Relaxed structures from a DFT study of an O vacancy holding one H in amorphous Ga-Zn oxide (Ga:Zn = 1:2)

They can include metastable forms and reference structures, such as a clean host or a free molecule. Learned potentials proposed many of the starting structures, and made any amorphous part.

A periodic cell (Ga24HO83Zn48, net moment 1 μB), relaxed in HSE06:
156
Lattice="12.6194 0 0 0 12.6194 0 0 0 12.6194" pbc="T T T"
O 3.034 0.414 0.071
Zn 2.009 2.084 0.119
O 6.764 10.224 0.055
O 3.329 3.499 0.172
O 11.662 12.413 0.18
Ga 10.124 0.779 0.446
Zn 11.325 10.566 0.448
Ga 2.315 11.318 0.38
O 8.785 12.173 0.363
O 11.66 4.005 0.792
O 2.056 6.045 0.926
Ga 5.141 10.055 0.953
Zn 4.729 0.653 1.062
Zn 8.447 10.371 1.115
O 9.544 8.792 1.21
Ga 6.004 3.768 1.308
Zn 6.067 7.062 1.322
Ga 0.961 7.501 1.341
Ga 3.152 4.756 1.489
O 11.667 7.123 1.467
O 4.989 5.293 1.718
O 0.989 1.907 1.76
Ga 12.031 2.736 2.039
O 5.07 8.595 2.015
O 10.498 1.643 2.07
O 5.315 2.204 2.054
Zn 11.108 5.334 2.069
O 11.862 9.978 2.138
O 5.1 11.596 2.088
O 2.015 11.28 2.159
O 7.461 3.795 2.431
Ga 10.837 8.515 2.547
H 1.519 8.256 2.576
O 7.424 6.874 2.704
Zn 1.48 0.502 2.859
O 7.901 10.386 2.965
O 7.953 0.665 3.218
Zn 6.696 11.852 3.23
O 3.207 4.115 3.275
Zn 0.569 10.597 3.333
Zn 6.947 2.21 3.416
Ga 7.941 5.282 3.39
O 12.268 3.889 3.452
O 9.762 5.321 3.482
Zn 7.946 8.501 3.485
Zn 3.657 11.466 3.507
Zn 4.087 2.388 3.624
Ga 9.661 1.113 3.691
Zn 4.75 5.393 3.734
O 3.237 0.726 3.786
Zn 4.595 8.633 3.901
O 9.931 8.857 4.123
Zn 1.405 4.197 4.242
Zn 9.368 10.8 4.177
O 10.551 12.237 4.202
O 0.856 12.27 4.513
Zn 10.682 4.048 4.6
Ga 0.16 7.324 4.556
O 6.498 5.112 4.694
O 1.452 6.076 4.684
O 3.37 9.965 4.656
O 4.391 6.916 4.818
O 6.456 8.714 4.825
O 0.485 9.276 4.777
O 9.624 2.43 4.927
O 5.695 2.054 4.963
O 5.841 11.688 5.056
Zn 2.144 0.84 5.512
Zn 6.223 6.901 5.624
Zn 11.849 12.395 5.592
O 1.866 2.866 5.657
Zn 11.175 9.126 5.692
Ga 1.972 9.775 5.839
Ga 6.684 10.228 5.81
Zn 2.809 6.671 5.939
O 8.459 10.654 5.928
Ga 5.363 0.547 6.041
Zn 6.322 3.606 6.039
O 11.649 7.334 6.004
O 11.347 4.091 6.43
O 3.646 0.51 6.721
Zn 0.171 2.869 6.741
Zn 9.655 2.98 6.848
O 8.007 3.995 6.83
O 2.028 8.232 6.827
O 11.214 10.708 6.788
O 12.241 1.052 6.935
Zn 2.942 3.745 7.052
Zn 11.435 5.874 7.161
O 7.327 6.932 7.216
O 1.623 11.011 7.154
O 4.873 3.29 7.37
O 3.271 5.572 7.407
Ga 9.464 10.763 7.444
O 6.298 9.748 7.537
O 6.055 0.394 7.823
Ga 8.164 5.413 7.945
Ga 7.44 8.452 8.22
Zn 12.618 11.003 8.213
Zn 2.964 11.847 8.17
O 9.42 12.341 8.277
Zn 11.005 0.837 8.415
Zn 4.446 1.648 8.425
O 1.339 3.307 8.406
O 9.892 5.811 8.363
O 0.327 6.297 8.406
Ga 1.078 7.985 8.378
O 9.128 9.223 8.46
O 9.982 2.443 8.678
Zn 5.758 11.174 8.718
Zn 7.767 0.373 8.856
Zn 5.575 4.306 8.856
Zn 3.302 6.416 9.067
O 12.474 9.204 9.087
O 2.98 0.754 9.423
Zn 1.272 1.632 9.395
Ga 0.843 4.826 9.376
O 7.255 4.95 9.446
O 12.463 12.571 9.462
O 2.441 8.066 9.642
O 4.065 10.944 9.583
Zn 10.559 8.726 9.706
O 6.687 8.176 9.88
O 7.194 11.377 10.042
O 4.798 2.813 10.064
Ga 10.427 5.464 10.087
O 4.771 5.634 10.073
O 7.676 1.68 10.315
Ga 9.263 2.628 10.329
O 11.932 4.44 10.262
O 2.2 5.294 10.5
Zn 3.613 9.357 10.621
O 10.311 7.119 10.768
Ga 5.682 6.976 10.915
Zn 7.04 9.675 10.904
Zn 3.903 12.462 10.941
Zn 3.696 4.161 11.02
Zn 0.375 9.407 11.04
Ga 6.119 2.203 11.142
O 9.359 4.314 11.062
Ga 0.031 0.04 11.295
O 0.679 1.818 11.306
Zn 7.64 5.045 11.402
O 11.068 9.601 11.465
O 10.358 1.8 11.563
O 1.148 11.18 11.59
Zn 11.791 3.19 11.704
Zn 2.473 6.929 11.677
O 4.273 7.848 11.656
Zn 7.306 12.234 11.793
O 5.61 0.588 11.877
O 6.55 3.583 12.229
O 6.838 6.55 12.248
O 1.136 8.206 12.285
Zn 10.523 7.876 12.449
O 3.809 10.46 12.361

A periodic cell (Ga24HO83Zn48, charge -1), relaxed in r2SCAN:
156
Lattice="12.6194 0 0 0 12.6194 0 0 0 12.6194" pbc="T T T"
O 3.029 0.409 0.079
Zn 2.012 2.084 0.097
O 6.808 10.178 0.082
O 3.358 3.475 0.163
O 11.684 12.364 0.199
Ga 10.135 0.727 0.448
Ga 2.316 11.291 0.378
O 8.809 12.097 0.387
Zn 11.317 10.504 0.512
O 11.65 3.992 0.782
O 2.093 6.047 0.842
Ga 5.156 10.049 0.955
Zn 4.703 0.664 1.085
Zn 8.534 10.259 1.147
Ga 6.001 3.764 1.308
Zn 6.056 7.072 1.317
O 11.778 7.066 1.251
Ga 1.015 7.525 1.287
O 9.598 8.662 1.349
Ga 3.154 4.757 1.465
O 0.997 1.914 1.744
O 4.991 5.296 1.713
Ga 12.023 2.728 2.031
Zn 11.175 5.386 2.046
O 5.043 8.586 2.013
O 10.491 1.628 2.062
O 5.302 2.209 2.069
O 5.101 11.596 2.082
O 11.83 9.954 2.202
O 2.021 11.276 2.163
O 7.46 3.794 2.435
H 1.6 8.258 2.515
O 7.371 6.884 2.737
Ga 10.976 8.362 2.713
Zn 1.484 0.507 2.842
O 7.895 10.386 2.966
O 7.937 0.685 3.209
Zn 6.705 11.856 3.207
O 3.186 4.136 3.265
Zn 0.573 10.597 3.341
Zn 6.929 2.227 3.445
O 12.258 3.883 3.447
Ga 7.94 5.291 3.385
O 9.768 5.333 3.442
Zn 8.008 8.488 3.506
Zn 3.684 11.467 3.533
Zn 4.057 2.413 3.633
Ga 9.647 1.13 3.693
Zn 4.744 5.405 3.727
O 3.249 0.728 3.775
Zn 4.59 8.643 3.902
Zn 1.386 4.236 4.239
O 9.876 8.906 4.221
Zn 9.38 10.81 4.178
O 10.543 12.266 4.22
Ga 12.556 7.294 4.42
O 0.85 12.315 4.503
Zn 10.67 4.074 4.583
O 6.487 5.113 4.701
O 1.33 6.109 4.651
O 3.378 9.971 4.67
O 4.357 6.92 4.812
O 6.452 8.725 4.823
O 0.468 9.336 4.804
O 9.589 2.467 4.92
O 5.671 2.072 4.975
O 5.799 11.699 5.028
Zn 2.133 0.844 5.506
O 1.872 2.877 5.632
Zn 6.195 6.914 5.616
Zn 11.854 12.402 5.597
Zn 11.199 9.164 5.715
Ga 1.954 9.772 5.84
Ga 6.673 10.252 5.797
Zn 2.7 6.685 5.87
O 8.418 10.789 5.941
Ga 5.345 0.551 6.043
Zn 6.309 3.624 6.044
O 11.734 7.406 6.111
O 11.34 4.109 6.413
O 3.624 0.536 6.732
Zn 0.172 2.894 6.714
Zn 9.657 2.989 6.845
O 11.212 10.765 6.804
O 12.248 1.077 6.931
O 7.992 3.984 6.857
O 2.093 8.258 6.865
Zn 2.95 3.743 7.027
Zn 11.437 5.894 7.149
O 1.606 11.041 7.146
O 7.329 6.934 7.194
O 3.23 5.58 7.336
O 4.874 3.294 7.388
Ga 9.455 10.799 7.442
O 6.293 9.752 7.532
O 6.039 0.383 7.83
Ga 8.162 5.423 7.952
Ga 7.453 8.459 8.198
Zn 12.614 11.002 8.224
Zn 2.941 11.85 8.18
Zn 11.011 0.848 8.407
Zn 4.425 1.649 8.436
O 1.339 3.293 8.388
O 9.898 5.805 8.36
O 0.314 6.29 8.429
Ga 1.066 7.979 8.36
O 9.139 9.236 8.442
O 9.427 12.346 8.352
O 10.017 2.472 8.673
Zn 5.736 11.161 8.722
Zn 7.743 0.345 8.877
Zn 5.609 4.285 8.867
Zn 3.299 6.401 9.002
O 12.468 9.206 9.099
O 2.973 0.75 9.444
Zn 1.252 1.616 9.374
Ga 0.842 4.808 9.371
O 7.26 4.985 9.474
O 12.464 12.576 9.457
O 2.445 8.031 9.64
O 4.041 10.931 9.579
Zn 10.544 8.733 9.72
O 6.727 8.152 9.867
O 4.761 5.628 10.037
O 4.808 2.8 10.072
Ga 10.431 5.471 10.093
O 7.154 11.368 10.075
O 7.673 1.694 10.286
Ga 9.275 2.611 10.323
O 11.931 4.43 10.269
O 2.21 5.274 10.482
Zn 3.598 9.343 10.624
O 10.256 7.129 10.775
Ga 5.707 6.947 10.887
Zn 7.016 9.645 10.912
Zn 3.694 4.148 11.005
Zn 0.372 9.411 11.046
Zn 3.903 12.437 10.956
O 9.376 4.296 11.071
Ga 6.129 2.178 11.157
Ga 0.031 0.027 11.3
O 0.673 1.815 11.3
Zn 7.674 5.04 11.432
O 11.065 9.589 11.494
O 10.362 1.753 11.555
Zn 2.51 6.934 11.621
O 4.323 7.856 11.642
O 1.183 11.188 11.552
Zn 11.787 3.17 11.705
O 5.62 0.566 11.905
Zn 7.29 12.164 11.869
O 6.569 3.571 12.232
O 6.839 6.53 12.258
O 1.296 8.324 12.271
O 3.843 10.48 12.342
Zn 10.537 7.839 12.489

A periodic cell (Ga24HO83Zn48, charge -1), relaxed in HSE06:
156
Lattice="12.6194 0 0 0 12.6194 0 0 0 12.6194" pbc="T T T"
O 3.035 0.41 0.075
Zn 2.005 2.077 0.11
O 6.8 10.179 0.078
O 3.342 3.48 0.165
O 11.662 12.364 0.178
Ga 10.127 0.731 0.447
Ga 2.322 11.298 0.375
O 8.803 12.105 0.387
Zn 11.318 10.507 0.508
O 11.639 3.981 0.791
O 2.106 6.049 0.853
Ga 5.152 10.048 0.953
Zn 4.716 0.656 1.077
O 11.769 7.054 1.233
Zn 8.51 10.266 1.156
Ga 6.003 3.764 1.311
Zn 6.068 7.073 1.32
Ga 0.999 7.509 1.275
O 9.616 8.696 1.337
Ga 3.161 4.756 1.468
O 0.977 1.897 1.742
O 4.996 5.291 1.715
Ga 12.015 2.721 2.035
Zn 11.156 5.385 2.037
O 5.049 8.59 2.01
O 10.489 1.619 2.064
O 5.305 2.21 2.064
O 5.102 11.593 2.082
O 11.849 9.951 2.19
O 2.024 11.279 2.155
O 7.453 3.8 2.438
H 1.577 8.249 2.509
O 7.386 6.887 2.738
Ga 10.983 8.375 2.705
Zn 1.478 0.499 2.844
O 7.89 10.387 2.975
O 7.933 0.685 3.209
Zn 6.701 11.854 3.22
O 3.194 4.133 3.261
Zn 0.59 10.575 3.336
Zn 6.932 2.227 3.441
Ga 7.939 5.293 3.383
O 9.761 5.319 3.44
O 12.261 3.861 3.451
Zn 8.016 8.492 3.521
Zn 3.665 11.469 3.516
Zn 4.067 2.407 3.625
Ga 9.64 1.13 3.694
Zn 4.747 5.408 3.728
O 3.242 0.733 3.772
Zn 4.589 8.639 3.902
Zn 1.387 4.235 4.239
O 9.885 8.915 4.212
Zn 9.373 10.811 4.188
O 10.529 12.273 4.229
Ga 12.563 7.285 4.402
O 0.855 12.309 4.504
Zn 10.671 4.06 4.577
O 1.338 6.109 4.643
O 6.492 5.113 4.702
O 3.377 9.976 4.667
O 4.36 6.919 4.812
O 6.454 8.724 4.829
O 0.483 9.33 4.808
O 9.575 2.466 4.916
O 5.678 2.07 4.978
O 5.814 11.7 5.044
Zn 2.138 0.853 5.501
O 1.863 2.882 5.643
Zn 6.197 6.915 5.617
Zn 11.859 12.395 5.591
Zn 11.216 9.151 5.704
Ga 1.96 9.773 5.843
Ga 6.676 10.246 5.803
Zn 2.698 6.691 5.872
O 8.418 10.769 5.95
Ga 5.352 0.551 6.044
Zn 6.308 3.623 6.05
O 11.731 7.388 6.084
O 11.336 4.107 6.41
O 3.635 0.535 6.725
Zn 0.164 2.886 6.726
Zn 9.653 3.003 6.847
O 11.21 10.749 6.805
O 12.23 1.073 6.928
O 7.98 3.983 6.88
O 2.092 8.262 6.869
Zn 2.937 3.75 7.04
Zn 11.44 5.895 7.149
O 7.332 6.937 7.199
O 1.618 11.033 7.154
O 3.223 5.585 7.338
O 4.867 3.303 7.393
Ga 9.459 10.787 7.442
O 6.295 9.748 7.532
O 6.044 0.385 7.828
Ga 8.162 5.429 7.957
Ga 7.452 8.459 8.201
Zn 0 10.998 8.217
Zn 2.954 11.859 8.172
O 9.42 12.333 8.341
Zn 11.003 0.833 8.406
Zn 4.444 1.651 8.435
O 1.327 3.299 8.401
O 9.898 5.795 8.36
O 0.319 6.295 8.431
Ga 1.074 7.98 8.365
O 9.134 9.235 8.447
O 10.008 2.457 8.674
Zn 5.748 11.159 8.722
Zn 7.749 0.349 8.883
Zn 5.605 4.288 8.881
Zn 3.303 6.399 9.007
O 12.475 9.202 9.096
O 2.98 0.761 9.435
Zn 1.256 1.62 9.388
Ga 0.838 4.817 9.378
O 7.251 5.011 9.472
O 12.464 12.574 9.461
O 2.452 8.036 9.633
O 4.051 10.943 9.577
Zn 10.552 8.731 9.72
O 6.721 8.16 9.866
O 4.817 2.803 10.08
Ga 10.427 5.476 10.093
O 4.758 5.631 10.05
O 7.162 11.367 10.074
O 7.674 1.704 10.285
Ga 9.276 2.614 10.322
O 11.931 4.448 10.28
O 2.211 5.278 10.479
Zn 3.603 9.349 10.614
O 10.238 7.129 10.77
Ga 5.709 6.953 10.884
Zn 7.043 9.646 10.912
Zn 3.692 4.149 11.01
Zn 0.373 9.415 11.046
Zn 3.901 12.447 10.95
O 9.37 4.299 11.057
Ga 6.136 2.183 11.159
Ga 0.027 0.028 11.299
O 0.668 1.812 11.305
Zn 7.668 5.037 11.43
O 11.071 9.586 11.488
O 10.348 1.768 11.567
Zn 2.518 6.94 11.626
O 4.328 7.864 11.63
O 1.176 11.194 11.566
Zn 11.778 3.178 11.706
O 5.627 0.574 11.901
Zn 7.288 12.162 11.865
O 6.57 3.568 12.24
O 6.837 6.535 12.251
O 1.284 8.307 12.263
O 3.839 10.479 12.347
Zn 10.541 7.844 12.481

A periodic cell (Ga24HO83Zn48, charge +1), relaxed in r2SCAN:
156
Lattice="12.6194 0 0 0 12.6194 0 0 0 12.6194" pbc="T T T"
O 3.07 0.346 0.004
O 6.788 10.173 0.047
Zn 2.037 2.028 0.083
O 3.334 3.456 0.248
O 11.695 12.462 0.178
O 8.809 12.104 0.324
Ga 10.107 0.752 0.421
Zn 11.603 10.569 0.376
Ga 2.386 11.251 0.397
O 11.888 4.234 0.698
Zn 4.765 0.654 1.042
Ga 5.189 10 0.985
Zn 8.556 10.226 0.986
O 1.744 5.77 1.23
O 9.722 8.617 1.177
Ga 5.989 3.751 1.336
Zn 6.088 7.033 1.291
Ga 1.075 7.49 1.488
Ga 3.146 4.691 1.589
O 1.037 1.964 1.745
O 4.962 5.288 1.777
Ga 12.081 2.816 1.941
O 10.498 1.794 1.974
O 5.067 8.518 2.041
O 5.319 2.181 2.08
H 2.03 8.542 2.057
O 12.011 9.966 2.098
O 5.121 11.58 2.056
O 2.089 11.324 2.181
Zn 11.322 5.392 2.278
O 7.459 3.809 2.452
Ga 10.878 8.63 2.606
O 7.432 6.897 2.699
Zn 1.53 0.537 2.83
O 12.167 7.172 2.764
O 7.967 10.369 2.837
O 7.964 0.697 3.128
Zn 6.757 11.847 3.135
O 12.267 3.914 3.43
O 3.243 4.096 3.383
Ga 7.958 5.306 3.384
Zn 0.662 10.623 3.355
Zn 6.972 2.238 3.484
O 9.786 5.351 3.469
Zn 7.942 8.53 3.47
Ga 9.658 1.209 3.612
Zn 3.75 11.477 3.566
Zn 4.131 2.38 3.681
O 3.265 0.729 3.804
Zn 4.759 5.39 3.832
Zn 4.592 8.559 3.941
O 10.588 12.331 4.041
O 9.953 8.962 4.141
Zn 9.38 10.903 4.08
Zn 1.42 4.199 4.268
O 0.871 12.295 4.469
Zn 10.629 4.028 4.581
Ga 0.295 7.302 4.598
O 6.551 5.138 4.735
O 0.571 9.19 4.728
O 3.404 9.929 4.657
O 1.558 6.057 4.815
O 6.457 8.752 4.804
O 9.495 2.479 4.918
O 5.723 2.104 5.017
O 4.375 6.864 5.027
O 5.788 11.708 4.971
Zn 2.117 0.876 5.504
Zn 11.84 12.45 5.48
Zn 6.274 6.944 5.643
O 1.824 2.903 5.694
O 11.585 7.282 5.833
Zn 11.158 9.11 5.755
Ga 6.678 10.285 5.786
O 8.418 10.873 5.8
Ga 2.024 9.744 5.855
Ga 5.362 0.55 6.025
Zn 6.295 3.662 6.104
Zn 2.842 6.568 6.252
O 11.289 4.113 6.388
O 11.257 10.819 6.606
O 3.636 0.622 6.696
Zn 0.082 2.868 6.7
O 12.268 1.024 6.89
Zn 9.594 3.057 6.893
O 2.068 8.242 6.933
O 7.88 3.936 7.119
Zn 11.34 5.911 7.101
O 1.646 11.058 7.077
Zn 2.807 3.806 7.155
O 7.419 7.009 7.156
Ga 9.504 10.924 7.271
O 4.751 3.526 7.384
O 6.395 9.79 7.539
O 6.007 0.421 7.812
Ga 8.072 5.501 8.039
O 2.726 5.61 7.964
O 9.366 9.282 8.107
Zn 0.002 11.052 8.114
Zn 2.912 11.992 8.119
Ga 7.66 8.545 8.165
O 9.417 12.424 8.244
O 9.852 5.74 8.332
Zn 11.039 0.854 8.381
Zn 4.458 1.772 8.378
O 1.159 3.296 8.381
Ga 0.966 8.022 8.376
O 0.096 6.393 8.474
O 10.177 2.541 8.687
Zn 5.672 11.141 8.72
Zn 7.707 0.298 8.868
Zn 5.351 4.493 8.944
O 12.364 9.283 8.915
Ga 0.922 4.919 9.224
O 2.948 0.926 9.362
Zn 1.185 1.66 9.383
O 12.509 12.562 9.443
O 6.993 5.365 9.536
Zn 10.505 8.831 9.618
O 3.954 11.119 9.563
Zn 3.065 6.645 9.733
O 7.586 8.063 9.905
Ga 10.474 5.538 10.045
O 2.032 8.274 9.974
O 7.111 11.351 10.031
O 7.651 1.785 10.146
O 4.795 2.888 10.086
Ga 9.262 2.642 10.249
O 4.61 5.744 10.309
O 12.055 4.65 10.473
Ga 6.117 6.926 10.513
O 5.112 8.476 10.509
Zn 3.531 9.482 10.566
O 1.979 5.179 10.736
O 10.376 7.205 10.663
Zn 3.915 0.039 10.837
Zn 6.743 9.554 10.811
O 9.315 4.366 10.914
Zn 0.448 9.128 10.97
Ga 6.156 2.23 11.111
Zn 3.674 4.216 11.146
O 0.662 1.77 11.323
Ga 0.079 12.556 11.279
O 11.202 9.686 11.369
O 10.289 1.862 11.58
Zn 11.765 3.109 11.622
Zn 7.707 5.046 11.579
O 1.088 10.993 11.72
O 5.635 0.611 11.846
Zn 7.25 12.08 11.828
Zn 0.593 5.535 12.129
O 6.772 6.547 12.216
O 6.607 3.554 12.272
Zn 10.735 7.957 12.322
O 0.127 7.492 12.511
O 3.739 10.16 12.456

A periodic cell (Ga24HO83Zn48, charge +1), relaxed in HSE06:
156
Lattice="12.6194 0 0 0 12.6194 0 0 0 12.6194" pbc="T T T"
O 6.787 10.177 0.033
Zn 2.012 2.009 0.096
O 11.651 12.467 0.138
O 3.282 3.457 0.269
O 8.781 12.122 0.321
Ga 10.079 0.759 0.431
Zn 11.66 10.579 0.37
Ga 2.395 11.246 0.389
O 11.907 4.232 0.725
Zn 4.771 0.652 1.017
Ga 5.191 10.006 0.967
Zn 8.553 10.24 0.98
O 9.744 8.636 1.187
Ga 5.993 3.737 1.339
O 1.767 5.787 1.281
Zn 6.094 7.031 1.287
Ga 1.081 7.502 1.528
Ga 3.155 4.687 1.61
O 0.998 1.929 1.741
O 4.971 5.272 1.77
O 10.5 1.786 1.987
Ga 12.073 2.812 1.97
O 5.075 8.53 2.019
O 5.128 11.582 2.04
O 5.325 2.172 2.072
H 2.048 8.556 2.082
O 12.049 9.954 2.091
O 2.1 11.321 2.17
Zn 11.34 5.397 2.324
O 7.463 3.805 2.442
Ga 10.904 8.643 2.609
O 7.443 6.889 2.693
Zn 1.526 0.52 2.831
O 12.182 7.178 2.803
O 7.985 10.371 2.832
O 7.98 0.688 3.133
Zn 6.765 11.838 3.133
O 12.277 3.911 3.449
O 3.263 4.093 3.395
Ga 7.963 5.298 3.377
Zn 0.696 10.602 3.362
Zn 6.989 2.227 3.471
O 9.784 5.331 3.48
Zn 7.958 8.531 3.456
Ga 9.667 1.198 3.627
Zn 3.75 11.489 3.552
Zn 4.158 2.372 3.681
O 3.258 0.74 3.787
Zn 4.789 5.387 3.82
Zn 4.61 8.584 3.92
O 9.977 8.966 4.138
Zn 9.388 10.904 4.085
O 10.599 12.329 4.055
Zn 1.441 4.219 4.288
O 0.886 12.285 4.477
Zn 10.629 4.014 4.599
Ga 0.319 7.304 4.642
O 6.568 5.125 4.729
O 0.591 9.184 4.743
O 3.406 9.941 4.652
O 6.48 8.768 4.786
O 9.51 2.463 4.93
O 1.583 6.066 4.86
O 5.745 2.085 5.005
O 4.418 6.888 4.967
O 5.809 11.704 4.968
Zn 2.133 0.896 5.49
Zn 11.861 12.441 5.493
Zn 6.303 6.954 5.61
O 1.815 2.919 5.716
Zn 11.152 9.105 5.762
Ga 6.695 10.285 5.781
O 8.431 10.871 5.802
O 11.609 7.287 5.873
Ga 2.042 9.744 5.862
Ga 5.372 0.541 6.02
Zn 6.302 3.642 6.113
Zn 2.94 6.611 6.239
O 11.28 4.117 6.409
O 11.258 10.816 6.618
O 3.645 0.587 6.666
Zn 0.081 2.875 6.712
O 12.255 1.038 6.9
Zn 9.593 3.064 6.915
O 2.087 8.238 6.934
O 7.887 3.945 7.113
Zn 11.331 5.911 7.131
O 7.444 7.025 7.123
O 1.651 11.029 7.099
Zn 2.806 3.843 7.16
O 4.749 3.463 7.346
Ga 9.507 10.926 7.272
O 6.412 9.786 7.526
O 6.003 0.405 7.803
O 3.125 5.638 7.916
Ga 8.03 5.51 8.03
O 9.369 9.29 8.108
Zn 0.005 11.022 8.121
Zn 2.933 11.991 8.097
Ga 7.669 8.541 8.156
O 9.407 12.421 8.24
O 9.816 5.757 8.343
Zn 11.026 0.844 8.383
Zn 4.48 1.775 8.37
O 1.167 3.325 8.402
O 0.231 6.314 8.405
Ga 0.987 8.004 8.369
O 10.165 2.527 8.713
Zn 5.672 11.107 8.726
Zn 7.695 0.293 8.863
Zn 5.132 4.628 8.87
O 12.366 9.237 8.903
O 2.955 0.93 9.336
Ga 0.762 4.835 9.346
Zn 1.195 1.646 9.37
O 12.508 12.549 9.441
O 6.859 5.416 9.456
Zn 10.496 8.832 9.625
O 3.948 11.122 9.555
Zn 3.008 6.594 9.709
O 7.618 8.051 9.892
O 2.027 8.261 9.978
O 7.116 11.348 10.023
O 7.624 1.78 10.142
O 4.757 2.934 10.067
Ga 10.363 5.542 10.072
Ga 9.227 2.639 10.255
O 4.549 5.786 10.433
O 5.15 8.53 10.385
O 11.93 4.628 10.501
Ga 6.082 6.954 10.483
Zn 3.544 9.469 10.546
O 10.409 7.207 10.672
Zn 3.904 0.042 10.818
O 1.909 5.148 10.753
Zn 6.798 9.543 10.806
O 9.189 4.375 10.873
Zn 0.452 9.115 10.957
Ga 6.116 2.254 11.065
Zn 3.661 4.221 11.184
O 0.645 1.771 11.31
Ga 0.069 12.559 11.27
O 11.224 9.679 11.37
Zn 7.583 5.048 11.542
O 10.229 1.909 11.625
Zn 11.742 3.09 11.669
O 1.065 10.999 11.748
O 5.617 0.632 11.816
Zn 7.232 12.095 11.809
Zn 0.607 5.533 12.216
O 6.752 6.6 12.187
O 6.553 3.55 12.262
Zn 10.751 7.965 12.332
O 3.735 10.146 12.445
O 3.064 0.339 12.609
O 0.131 7.481 12.559

A periodic cell (Ga24HO83Zn48, charge +1), relaxed in r2SCAN:
156
Lattice="12.6194 0 0 0 12.6194 0 0 0 12.6194" pbc="T T T"
O 6.746 10.274 0.01
O 3.019 0.409 0.089
O 3.227 3.476 0.211
O 11.653 12.465 0.204
Zn 1.934 2.026 0.269
Zn 11.315 10.618 0.429
Ga 2.299 11.322 0.386
O 8.75 12.238 0.365
Ga 10.107 0.827 0.465
O 11.795 3.978 0.825
Ga 5.142 10.085 0.927
Zn 4.725 0.694 1.039
Zn 8.456 10.42 1.036
O 2.108 6.148 1.112
O 9.331 8.716 1.15
Ga 6.036 3.772 1.3
Zn 6.051 7.083 1.321
Ga 0.919 7.612 1.374
Ga 3.158 4.754 1.506
O 11.547 7.133 1.536
O 4.996 5.285 1.713
O 0.956 1.715 1.934
Zn 11.078 5.306 2.001
O 5.086 8.634 2.011
O 10.463 1.705 2.09
O 5.323 2.218 2.054
Ga 12.061 2.693 2.099
O 5.123 11.639 2.059
O 11.675 10.066 2.172
O 1.969 11.157 2.167
O 7.487 3.798 2.431
Ga 10.666 8.556 2.436
Zn 0.907 9.583 2.7
O 7.339 6.87 2.77
O 7.944 10.448 2.912
Zn 1.332 0.208 3.011
Zn 6.729 11.9 3.181
O 7.972 0.703 3.281
O 3.209 4.138 3.313
Ga 7.967 5.285 3.393
Zn 7.878 8.564 3.375
Zn 6.95 2.241 3.453
O 12.301 3.881 3.499
O 9.786 5.339 3.458
Zn 3.766 11.545 3.505
Zn 4.073 2.377 3.593
H 1.914 6.488 3.65
Ga 9.68 1.17 3.736
Zn 4.82 5.379 3.72
O 3.173 0.745 3.774
Zn 4.58 8.739 3.884
O 9.863 8.827 4.062
Zn 9.44 10.854 4.085
Zn 1.429 4.084 4.217
O 10.615 12.305 4.224
O 1.545 6.187 4.498
Zn 10.705 4.12 4.626
O 3.318 10.053 4.604
O 6.516 5.109 4.712
O 4.427 6.964 4.74
O 0.447 9.355 4.66
O 6.431 8.789 4.774
O 1.063 12.122 4.866
O 5.662 2.083 4.963
O 9.628 2.507 4.953
O 5.837 11.724 5.007
Ga 0.632 7.61 5.294
Zn 6.343 6.957 5.505
Ga 1.755 10.435 5.523
Zn 2.211 0.988 5.559
Zn 11.061 9.136 5.564
Zn 11.861 12.373 5.644
O 1.874 2.94 5.727
Ga 6.725 10.287 5.775
O 11.593 7.317 5.902
O 8.514 10.673 5.855
Ga 5.38 0.563 6.043
Zn 6.313 3.612 6.063
Zn 3.193 6.833 6.134
O 11.365 4.145 6.452
O 1.807 8.103 6.635
O 3.662 0.49 6.748
Zn 0.152 2.907 6.808
O 11.246 10.663 6.755
O 12.276 1.075 6.942
Zn 9.654 3.008 6.864
O 7.991 4 6.859
Zn 2.95 3.784 7.136
Zn 11.396 5.927 7.189
O 7.336 6.975 7.165
O 1.649 10.804 7.315
O 4.862 3.308 7.388
Ga 9.483 10.777 7.406
O 3.299 5.612 7.51
O 6.32 9.807 7.5
O 6.082 0.43 7.813
Ga 8.131 5.452 7.937
Ga 7.424 8.484 8.197
Zn 2.949 11.824 8.199
O 9.454 12.371 8.222
Zn 12.587 11.002 8.261
Zn 11.029 0.874 8.421
Zn 4.438 1.645 8.43
O 1.348 3.353 8.449
O 9.865 5.841 8.359
O 0.319 6.338 8.396
Ga 1.079 8.047 8.364
O 9.121 9.245 8.433
O 10.007 2.478 8.685
Zn 5.766 11.214 8.702
Zn 7.802 0.391 8.826
Zn 5.551 4.332 8.875
O 12.434 9.201 9.107
Zn 3.29 6.447 9.199
O 2.962 0.752 9.424
Zn 1.291 1.677 9.447
Ga 0.819 4.883 9.409
O 7.213 5.042 9.451
O 2.516 8.175 9.49
O 12.455 12.582 9.472
O 4.1 10.973 9.608
Zn 10.519 8.75 9.704
O 6.632 8.198 9.847
O 7.226 11.404 10.011
O 4.76 2.819 10.064
Ga 10.397 5.481 10.088
O 4.744 5.598 10.154
O 7.671 1.7 10.285
Ga 9.261 2.649 10.332
O 11.907 4.458 10.275
O 2.169 5.323 10.566
Zn 3.615 9.376 10.613
O 10.253 7.141 10.75
Ga 5.672 6.982 10.919
Zn 7.004 9.701 10.864
Zn 3.903 12.485 10.945
Ga 6.113 2.221 11.118
Zn 3.642 4.119 11.055
O 9.331 4.336 11.072
Zn 0.332 9.376 11.06
Ga 0.017 0.046 11.307
O 0.688 1.821 11.353
Zn 7.628 5.088 11.404
O 11.015 9.613 11.486
O 10.357 1.835 11.57
O 1.097 11.149 11.622
Zn 11.81 3.194 11.714
O 4.233 7.842 11.653
Zn 2.499 6.89 11.81
Zn 7.304 12.269 11.754
O 5.596 0.608 11.861
O 6.538 3.608 12.207
O 0.998 8.025 12.183
O 6.837 6.59 12.262
Zn 10.439 7.875 12.436
O 3.783 10.452 12.355
